Relaxed surfaces of Cd2SnGeN4 (I-4)

Miller indices refer to the conventional cell with roughly a = 5.0 Å, c = 9.3 Å. A slab's termination, or an adsorbate's site, needn't be the most stable one. Unless it was free, the lattice is the bulk crystal's, which may come from another functional.

A (110) slab (6 Cd, 3 Ge, 12 N and 3 Sn atoms), relaxed in r2SCAN with the first 8 atoms held:
24
Lattice="5.7849 0 0 -1.4698 5.595 0 0 0 23.5733" pbc="T T F"
N 2.937 2.048 10.723
Sn 2.892 0 10.966
Cd -0.735 2.798 10.966
N -0.547 5.032 11.21
N 2.534 5.045 12.615
Ge 0 0 12.733
Cd 2.158 2.798 12.733
N 0.079 1.862 12.85
N -0.693 4.951 7.103
Cd 2.718 0.138 7.497
Sn 4.961 3.055 7.609
N 3.125 2.245 7.688
N 0.41 2.226 9.039
Cd 5.752 0.034 9.163
Ge 2.184 2.814 9.182
N 2.234 4.673 9.297
N -0.689 4.857 14.262
Sn -0.726 2.825 14.51
Cd 1.397 5.583 14.572
N 3.126 2.176 14.767
Ge 2.036 3.024 15.98
N 0.41 2.251 16.137
Cd 5.606 0.145 16.203
N 2.298 4.686 16.483

A (110) slab (12 Cd, 6 Ge, 24 N and 6 Sn atoms), relaxed in r2SCAN:
48
Lattice="7.0657 0 0 0 9.1615 0 0 0 24.9786" pbc="T T F"
Sn 2.121 2.54 7.437
N 0.246 3.294 7.536
Cd 5.111 2.904 7.654
N 4.274 7.874 7.652
Cd 3.504 5.935 8.108
N 2.038 0.877 8.677
Ge 0.11 4.516 8.927
N 5.381 5.073 8.937
Ge 3.647 9.035 8.93
Cd 7.017 0.099 8.999
N 1.538 5.655 9.033
N 5.046 1.151 9.081
N 7.026 3.468 10.526
N 3.462 7.973 10.481
Cd 5.328 6.656 10.629
Cd 1.824 2.229 10.676
Sn 1.776 6.778 10.727
Sn 5.318 2.321 10.791
N 0.103 7.998 10.885
N 3.63 3.399 11.073
N 5.549 0.999 12.361
N 2.016 5.596 12.43
Cd 3.532 9.109 12.442
Ge 7.063 9.076 12.438
N 1.517 1.015 12.548
Cd 0.001 4.528 12.536
Ge 3.535 4.495 12.54
N 5.05 5.58 12.618
N 6.968 7.98 13.906
N 3.43 3.417 14.094
Sn 5.281 6.902 14.187
Cd 5.27 2.075 14.35
Sn 1.757 2.198 14.251
Cd 1.709 6.81 14.303
N 0.07 3.392 14.497
N 3.572 8.049 14.452
N 1.995 1.074 15.946
N 5.553 5.732 15.898
N 5.218 0.492 16.041
Ge 6.951 4.454 16.049
Cd 3.581 4.679 15.98
Ge 3.422 9.096 16.052
N 1.494 5.458 16.302
Cd 0.028 1.355 16.871
N 6.324 3.293 17.326
Cd 5.487 7.485 17.324
N 3.287 7.874 17.443
Sn 1.412 7.12 17.542

A (102) slab (28 Cd, 14 Ge, 56 N and 14 Sn atoms), relaxed in r2SCAN with the first 46 atoms held:
112
Lattice="4.9962 0 0 0 27.1133 0 0 0 26.1975" pbc="T T F"
N 4.003 1.514 10.783
Ge 0 3.096 10.791
Cd 0 6.485 10.791
Cd 0 9.874 10.791
Sn 0 13.263 10.791
N 4.003 15.071 10.783
Ge 0 16.652 10.791
Cd 0 20.041 10.791
Cd 0 23.431 10.791
Sn 0 26.82 10.791
N 3.836 4.554 10.912
N 3.492 8.162 10.903
N 3.836 18.111 10.912
N 3.492 21.718 10.903
N 1.16 3.089 12.255
N 1.16 16.646 12.255
Cd 2.498 1.254 12.479
Sn 2.498 4.644 12.479
N 1.504 6.451 12.471
Ge 2.498 8.033 12.479
Cd 2.498 11.422 12.479
Cd 2.498 14.811 12.479
Sn 2.498 18.2 12.479
N 1.504 20.008 12.471
Ge 2.498 21.589 12.479
Cd 2.498 24.978 12.479
N 1.338 9.491 12.6
N 0.994 13.099 12.591
N 1.338 23.048 12.6
N 0.994 26.655 12.591
N 3.658 8.026 13.943
N 3.658 21.583 13.943
Cd 0 2.802 14.167
Cd 0 6.191 14.167
Sn 0 9.581 14.167
N 4.003 11.388 14.16
Ge 0 12.97 14.167
Cd 0 16.359 14.167
Cd 0 19.748 14.167
Sn 0 23.137 14.167
N 4.003 24.945 14.16
Ge 0 26.526 14.167
N 3.836 0.872 14.288
N 3.492 4.479 14.28
N 3.836 14.428 14.288
N 3.492 18.036 14.28
N 3.728 1.776 7.079
N 4.025 5.207 7.357
N 3.408 11.949 7.422
Sn 0.023 16.675 7.378
N 4.091 18.526 7.356
N 3.42 25.281 7.462
Cd 4.709 26.994 7.486
Sn 4.8 3.337 7.566
N 3.919 8.28 7.608
Cd 4.802 10.322 7.561
Cd 4.674 13.663 7.581
N 3.914 21.634 7.607
Cd 4.808 23.676 7.58
Ge 4.806 6.749 7.782
Ge 4.809 20.102 7.784
N 1.26 6.769 8.87
N 1.273 20.192 8.867
Cd 2.495 1.485 9.005
N 1.483 10.195 9.033
Ge 2.506 11.789 9.016
Cd 2.538 18.35 9.037
Ge 2.514 25.24 9.037
Cd 2.486 4.915 9.083
Sn 2.493 8.42 9.08
Cd 2.501 15.111 9.137
Sn 2.489 21.86 9.07
N 1.483 23.64 9.075
N 1.037 3.236 9.223
N 1.305 13.23 9.171
N 1.002 16.743 9.226
N 1.322 26.703 9.185
N 3.632 11.723 10.548
N 3.639 25.264 10.595
N 1.161 12.982 15.654
Cd 2.44 24.721 15.697
N 1.12 26.494 15.674
Sn 2.525 0.89 15.928
N 1.509 2.712 15.904
Ge 2.511 4.277 15.888
Cd 2.487 7.701 15.885
Sn 2.512 14.561 15.937
N 1.501 16.396 15.892
Ge 2.495 17.98 15.896
Cd 2.528 21.293 15.919
N 1.075 23.031 15.939
N 1.381 5.771 15.992
N 1.038 9.362 15.956
Cd 2.458 11.192 15.969
N 1.33 19.459 15.964
N 3.663 4.278 17.35
Sn 4.847 5.892 17.333
Ge 4.738 9.33 17.27
N 3.642 18.104 17.335
Ge 4.817 23.141 17.315
Cd 4.813 2.371 17.387
Cd 4.785 16.211 17.394
Cd 4.704 25.965 17.436
Cd 4.707 12.701 17.468
N 4.028 7.69 17.609
Sn 4.961 19.628 17.56
N 4.077 21.536 17.554
N 3.546 0.629 17.681
N 3.829 10.74 17.727
N 3.555 14.476 17.678
N 1.34 26.352 19.671
N 1.716 26.602 20.667

A (112) slab (8 Cd, 4 Ge, 16 N and 4 Sn atoms), relaxed in r2SCAN with the first 16 atoms held:
32
Lattice="5.7849 0 0 0 7.0657 0 0 0 23.7078" pbc="T T F"
N 5.706 3.415 9.988
N 2.848 5.543 10.173
N 5.408 0.118 10.373
N 2.704 1.523 10.36
Ge 3.627 0 10.923
Sn 0.735 1.766 10.923
Cd 3.627 3.533 10.923
Cd 0.735 5.299 10.923
N 3.548 6.948 12.785
N 0.691 2.01 12.971
N 3.251 3.651 13.17
N 0.547 5.056 13.157
Cd 1.47 0 13.72
Cd 4.362 1.766 13.72
Ge 1.47 3.533 13.72
Sn 4.362 5.299 13.72
N 2.099 6.98 7.345
N 5.057 2.023 7.55
N 4.915 5.1 7.628
N 1.83 3.628 7.743
Cd 5.763 0.019 7.783
Cd 2.926 1.784 7.902
Ge 0.04 3.583 8.106
Sn 2.93 5.293 8.065
N 1.443 3.4 15.619
N 4.308 5.528 15.888
N 1.09 0.193 16.13
N 4.083 1.538 16.128
Ge 5.093 0.063 16.312
Cd 5.118 3.47 16.263
Cd 2.111 5.361 16.261
Sn 2.124 1.902 17.016

A (101) slab (12 Cd, 6 Ge, 24 N and 6 Sn atoms), relaxed in r2SCAN with the first 18 atoms held:
48
Lattice="4.9962 0 0 0 10.4353 0 0 0 27.5391" pbc="T T F"
Cd 2.498 2.826 11.576
Cd 0 8.043 11.576
N 0.994 1.242 12.236
N 3.492 6.459 12.236
Cd 0 4.836 12.673
Cd 2.498 10.054 12.673
N 3.836 3.049 13.412
N 1.338 8.266 13.412
Ge 0 1.63 13.77
Ge 2.498 6.847 13.77
N 4.003 0.131 14.274
N 1.504 5.348 14.274
Sn 2.498 3.64 14.866
Sn 0 8.858 14.866
N 1.16 2.097 15.156
N 3.658 7.315 15.156
Cd 2.498 0.434 15.963
Cd 0 5.651 15.963
Cd 4.983 10.222 7.575
N 3.404 8.871 7.724
N 0.681 3.342 7.799
Cd 2.428 2.374 8.422
Cd 4.76 7.247 8.375
N 1.451 0.323 9.053
N 3.851 5.423 9.057
Ge 2.546 9.239 9.326
Ge 4.995 4.032 9.358
N 1.492 7.751 9.814
N 4.004 2.506 9.91
Sn 2.489 6.024 10.438
Sn 0.009 0.812 10.496
N 1.175 4.468 10.784
N 3.669 9.703 10.78
N 3.501 4.076 16.646
N 1.011 9.274 16.631
Cd 2.485 7.579 17.014
Cd 0.017 2.509 17.121
N 1.275 5.8 17.734
N 3.908 0.663 17.847
Ge 2.521 4.478 18.218
Ge 0.025 9.634 18.192
N 4.065 8.12 18.639
N 1.562 2.959 18.718
Sn 2.337 1.162 19.053
Sn 0.028 6.362 19.309
N 3.306 5.386 19.624
N 1.21 10.004 19.59
Cd 2.282 8.055 19.938

A (100) slab (20 Cd, 10 Ge, 40 N and 10 Sn atoms), relaxed in r2SCAN:
80
Lattice="9.1615 0 0 0 9.9924 0 0 0 27.0482" pbc="T T F"
N 5.935 1.208 7.446
N 8.78 3.294 7.359
N 5.752 6.307 7.567
N 3.211 9.9 8.21
Cd 1.315 2.286 8.303
Sn 7.13 2.533 8.33
Sn 7.061 7.635 8.347
Ge 5.013 0.095 8.395
Cd 8.941 4.978 8.65
Ge 4.978 5.282 8.743
Cd 2.735 7.83 8.732
Cd 8.866 9.721 8.695
N 2.832 0.962 9.204
N 5.709 3.764 9.433
N 3.48 5.956 9.593
N 5.721 8.841 9.553
N 8.132 1.507 9.91
N 8.076 6.516 9.887
N 1.065 3.647 10.149
N 1.065 8.6 10.087
Cd 4.512 2.441 10.809
Sn 2.171 0.08 11.026
Sn 2.31 4.971 11.021
Cd 6.911 0.032 11.072
Ge 9.135 2.517 11.124
Cd 6.864 4.999 11.052
Ge 0.015 7.443 11.065
Cd 4.648 7.569 11.057
N 1.119 6.315 12.046
N 1.017 1.352 12.137
N 7.992 3.498 12.227
N 8.085 8.462 12.2
N 3.568 3.973 12.31
N 3.458 9.051 12.32
N 5.561 1.184 12.454
N 5.612 6.153 12.55
Ge 4.54 0.025 13.503
Cd 2.362 2.498 13.524
Sn 6.749 2.498 13.524
Ge 4.54 4.971 13.545
Cd 9.131 5.012 13.485
Cd 2.316 7.494 13.524
Sn 6.854 7.494 13.524
Cd 9.131 9.977 13.563
N 5.612 8.835 14.499
N 5.561 3.812 14.594
N 3.568 1.024 14.739
N 3.458 5.937 14.728
N 7.992 1.498 14.821
N 8.085 6.526 14.848
N 1.017 3.644 14.911
N 1.119 8.674 15.003
Ge 9.135 2.48 15.924
Sn 2.31 0.025 16.028
Sn 2.171 4.916 16.022
Cd 6.911 4.964 15.976
Cd 4.648 7.419 15.991
Ge 0.015 7.545 15.983
Cd 6.864 9.989 15.996
Cd 4.512 2.555 16.239
N 1.065 1.349 16.899
N 1.065 6.389 16.961
N 8.132 3.489 17.138
N 8.076 8.472 17.161
N 5.721 6.147 17.496
N 3.48 9.033 17.455
N 5.709 1.232 17.615
N 2.832 4.034 17.844
Cd 2.735 7.159 18.316
Ge 4.978 9.707 18.305
Cd 8.941 0.018 18.398
Cd 8.866 5.267 18.353
Sn 7.13 2.464 18.718
Cd 1.315 2.711 18.746
Ge 5.013 4.901 18.653
Sn 7.061 7.354 18.701
N 3.211 5.088 18.838
N 5.752 8.682 19.481
N 5.935 3.788 19.602
N 8.78 1.702 19.689
